Relaxed structures: amorphous Si58B42 oxynitride with 16% N

A learned potential made each cell by melting and quenching, and DFT then relaxed it at 0 K.

A cell of the glass, with its volume free (B16N10O53Si22), relaxed in r2SCAN+rVV10:
101
Lattice="11.1106 0 0 0 11.1106 0 0 0 11.1106" pbc="T T T"
O 1.707 8.877 0.002
B 4.854 1.284 0.301
O 9.631 4.835 0.492
O 0.076 6.934 0.504
Si 0.234 8.574 0.554
O 4.281 2.395 0.814
O 4.664 0.11 0.981
Si 0.983 2.153 1.036
Si 4.568 9.637 1.176
O 0.405 0.696 1.432
Si 6.087 5.95 1.373
O 6.091 4.344 1.679
B 10.141 4.341 1.686
N 0.102 3.442 1.756
O 5.925 9.098 1.904
B 3.68 2.722 1.986
O 0.046 9.267 2.021
N 2.265 2.725 2.061
O 7.569 6.406 2.133
O 4.739 6.494 2.079
O 3.363 9.216 2.151
B 8.545 5.705 2.579
B 1.296 3.626 2.665
Si 0.391 10.752 2.68
B 5.446 4.102 2.906
N 9.596 4.963 2.933
O 4.459 3.185 3.042
B 2.679 9.564 3.276
O 1.892 10.679 3.285
Si 5.914 9.112 3.528
Si 4.651 6.322 3.723
N 1.115 4.415 3.807
O 10.53 0.098 3.874
O 5.668 5.024 3.928
O 4.892 10.305 4.045
O 7.413 9.367 4.053
O 6.458 0.928 4.209
O 3.221 5.905 4.25
O 5.37 7.715 4.176
Si 10.56 4.133 4.316
O 2.668 8.682 4.297
N 9.799 2.72 4.534
B 5.251 0.39 4.616
Si 9.974 1.164 5.031
Si 1.83 5.393 5.115
B 7.309 1.304 5.255
N 8.448 0.427 5.484
Si 7.859 9.948 5.517
N 10.972 5.236 5.599
O 4.559 0.938 5.654
Si 2.548 8.283 5.84
O 1.702 6.896 5.906
O 8.858 8.78 6.105
O 6.83 2.211 6.161
B 10.141 5.977 6.243
O 2.407 4.354 6.257
O 10.921 1.075 6.367
O 6.933 7.342 6.408
B 8.266 7.599 6.439
O 6.452 9.797 6.442
N 4.066 8.02 6.607
O 1.762 9.452 6.653
Si 5.368 1.807 6.797
N 9.115 6.51 6.929
Si 5.734 8.388 6.906
O 4.595 3.142 7.158
B 0.533 1.568 7.386
Si 3.404 4.153 7.499
O 1.637 0.836 7.781
O 4.1 5.547 7.915
O 5.638 0.808 8.018
Si 1.581 10.342 7.982
O 0.245 2.71 8.129
Si 4.015 7.129 8.104
O 8.944 4.103 8.165
Si 8.782 5.703 8.408
B 8.531 2.949 8.612
N 5.495 7.862 8.558
O 0.158 9.942 8.637
O 2.64 3.576 8.799
O 7.322 5.986 8.933
O 2.795 10.055 9.03
O 8.943 10.172 8.99
O 8.138 1.899 9.089
O 2.842 7.448 9.185
B 6.035 0.594 9.298
Si 1.171 3.286 9.36
O 9.869 6.295 9.428
B 10.179 9.778 9.426
B 7.761 9.757 9.547
Si 6.613 7.261 9.66
O 6.685 10.555 9.662
O 0.646 4.684 10.028
O 7.674 8.435 9.963
Si 2.908 8.821 10.063
O 5.529 1.423 10.257
O 1.187 2.18 10.549
Si 10.683 5.699 10.68
O 10.254 9.231 10.679
O 4.299 8.904 10.881
O 6.1 6.535 11.016

A cell of the glass, with its volume free (B16N10O53Si22), relaxed in r2SCAN+rVV10:
101
Lattice="10.9034 0 0 0 10.9034 0 0 0 10.9034" pbc="T T T"
O 1.925 7.057 0.005
N 9.41 1.398 0.215
B 9.616 2.814 0.593
Si 6.097 7.809 0.551
Si 4.113 5.134 0.805
O 5.64 6.134 0.752
O 4.889 8.88 0.754
O 8.421 5.929 0.852
B 1.728 0.201 1.03
Si 7.059 5.111 1.067
O 8.023 10.346 1.15
B 1.899 6.632 1.287
B 10.388 1.252 1.372
O 0.496 0.363 1.647
O 4.678 3.814 1.573
O 2.735 10.328 1.577
N 3.107 6.01 1.85
O 7.161 8.029 1.759
O 9.965 8.619 1.889
Si 4.277 9.933 1.884
N 10.167 2.581 1.955
Si 8.407 9.071 2.04
O 5.214 0.367 2.095
O 0.821 6.738 2.12
N 6.817 4.718 2.668
Si 10.749 7.684 2.979
Si 5.337 3.894 3.069
B 10.205 3.312 3.198
O 4.429 9.166 3.318
N 9.294 4.454 3.377
Si 3.535 6.029 3.545
Si 5.477 0.928 3.628
B 7.861 4.458 3.592
O 8.383 9.407 3.596
O 9.563 6.821 3.676
O 4.873 6.919 3.773
N 5.945 2.53 3.859
O 4.148 4.572 3.947
B 5.192 8.21 3.966
B 9.824 5.574 4.148
O 4.038 0.824 4.322
O 0.145 3.021 4.273
O 0.721 8.249 4.255
O 6.612 0.126 4.415
O 2.36 6.531 4.492
O 6.214 8.499 4.823
Si 7.345 9.657 4.78
O 7.408 4.147 4.872
B 6.758 2.943 5.013
B 1.633 7.569 5.051
O 2.368 10.348 5.054
O 10.572 5.387 5.27
B 3.622 10.884 5.28
Si 10.754 3.816 5.704
O 10.71 0.073 5.789
Si 1.381 0.118 6.133
O 8.281 9.751 6.071
O 6.981 2.23 6.154
O 1.991 1.594 6.371
O 9.425 3.206 6.357
O 1.87 7.847 6.367
O 4.378 10.651 6.401
Si 9.502 10.51 6.786
O 0.949 3.82 6.874
Si 8.295 2.383 7.129
O 8.875 0.924 7.471
O 1.712 10.219 7.502
Si 1.823 2.662 7.588
Si 2.139 8.643 7.76
O 6.24 9.5 7.789
O 10.119 9.458 7.828
Si 4.716 10.025 7.857
O 3.18 3.345 8.057
O 8.144 7.681 8.087
O 3.73 8.754 8.119
N 5.637 4.612 8.454
O 7.94 3.047 8.552
O 1.053 1.849 8.771
Si 7.356 8.965 8.795
B 0.165 9.515 8.821
N 1.076 8.365 9.035
O 4.737 0.203 9.065
Si 4.357 3.787 9.08
B 7.669 6.9 9.094
Si 7.016 4.211 9.193
O 8.132 5.569 9.271
O 8.228 10.107 9.519
O 0.228 10.645 9.612
B 1.072 0.82 9.681
B 5.419 1.204 9.755
O 4.818 2.406 9.857
N 6.803 7.754 9.929
B 0.83 7.295 10.024
N 10.556 6.591 10.121
O 3.616 4.718 10.267
O 6.651 1.011 10.369
Si 9.477 5.528 10.549
Si 8.1 0.345 10.699
O 9.697 3.919 10.717
O 1.938 0.882 10.755
O 6.957 3.968 10.845

A cell of the glass, with its volume free (B16N10O53Si22), relaxed in r2SCAN+rVV10:
101
Lattice="10.9727 0 0 0 10.9727 0 0 0 10.9727" pbc="T T T"
O 1.286 5.309 0.448
O 9.738 6.233 0.651
N 4.087 9.896 0.741
Si 8.475 5.203 0.789
O 7.951 9.943 0.762
O 9.142 3.715 0.925
O 2.826 1.268 1.047
B 4.155 5.658 1.141
Si 0.179 5.929 1.423
O 4.793 4.506 1.489
O 0.481 2.476 1.645
B 4.444 9.433 1.867
O 4.178 6.715 2
O 5.522 2.025 2.092
Si 10.203 3.39 2.126
O 7.555 5.643 2.064
O 0.779 7.259 2.096
O 9.856 9.075 2.134
Si 1.934 1.971 2.159
Si 8.65 10.12 2.188
O 9.266 0.625 2.471
Si 4.518 3.287 2.495
O 10.833 4.818 2.566
O 2.905 3.188 2.652
Si 0.166 8.497 2.9
O 4.832 8.931 3.013
O 1.337 9.616 2.97
B 8.585 1.609 3.16
B 7.528 6.428 3.183
O 9.242 2.797 3.297
B 6.125 2.186 3.374
Si 4.809 7.314 3.363
O 7.632 9.891 3.473
N 1.614 1.039 3.586
N 7.267 1.34 3.708
O 6.318 6.853 3.693
O 8.714 6.785 3.758
B 1.469 10.603 3.904
N 5.365 3.234 4.009
B 7.005 10.945 4.125
O 10.578 8.109 4.385
O 3.817 7.097 4.599
B 1.047 1.704 4.678
B 9.346 7.548 4.711
O 1.687 5.638 5.167
O 1.375 10.34 5.223
O 6.173 10.738 5.212
B 4.849 3.564 5.312
O 10.308 5.041 5.405
N 0.379 2.205 5.633
O 3.702 2.921 5.757
Si 2.752 6.746 5.77
B 0.544 5.448 5.913
O 8.103 3.234 5.972
O 5.424 4.569 6.05
N 8.796 7.893 5.984
O 1.796 7.98 6.154
Si 9.15 4.434 6.422
B 9.069 9.214 6.544
Si 1.042 9.375 6.48
B 7.977 7.03 6.816
Si 6.477 10.707 6.812
O 8.215 5.684 6.86
N 10.348 9.737 6.93
O 7.992 10.027 6.881
O 3.657 6.201 7.03
Si 7.78 2.315 7.31
Si 0.268 2.588 7.263
Si 3.104 2.842 7.292
O 0.654 5.758 7.271
O 9.008 1.269 7.394
Si 4.763 5.08 7.463
N 6.365 1.307 7.6
O 10.045 3.665 7.559
O 7.016 7.559 7.627
O 3.03 1.286 7.7
N 1.623 3.56 7.66
O 5.675 9.567 7.656
O 1.892 9.9 7.734
Si 9.983 0.126 8.031
O 4.123 3.751 8.139
B 1.407 4.938 8.081
N 0.383 1.132 8.228
B 6.622 8.709 8.243
Si 1.901 0.37 8.443
O 7.74 3.463 8.454
O 5.861 5.414 8.588
O 1.959 5.487 9.184
Si 5.935 1.497 9.379
Si 6.726 4.293 9.4
O 9.377 10.482 9.426
O 7.157 9.039 9.458
O 4.566 0.866 9.911
O 5.887 3.024 9.969
O 2.189 10.971 9.973
O 7.176 0.726 10.068
Si 7.929 10.282 10.157
O 7.507 5.177 10.489
B 2.267 5.517 10.492
Si 3.467 0.236 10.928
O 3.547 5.758 10.896
